Relaxed structures: CuAl with In on 2 of 10 Al sites

The cell and atoms relaxed within their starting symmetry. The learned potential PET-MAD chose the sites of any additives.

The crystal (Al8Cu10In2), relaxed in r2SCAN:
{"group": "P-1", "cell": {"a": 6.408, "b": 6.443, "c": 8.203, "alpha": 71.39, "beta": 71.36, "gamma": 66.52}, "sites": [["Al", "1e", 0.5, 0.5, 0], ["Al", "1h", 0.5, 0.5, 0.5], ["Al", "2i", 0.1582, 0.5377, 0.8324], ["Al", "2i", 0.2403, 0.9965, 0.9411], ["Al", "2i", 0.2427, 0.9966, 0.4391], ["Cu", "2i", 0.0054, 0.9855, 0.7515], ["Cu", "2i", 0.2732, 0.2387, 0.1166], ["Cu", "2i", 0.2967, 0.2208, 0.6233], ["Cu", "2i", 0.4401, 0.7772, 0.6964], ["Cu", "2i", 0.4517, 0.7857, 0.1895], ["In", "2i", 0.145, 0.5479, 0.3206]]}
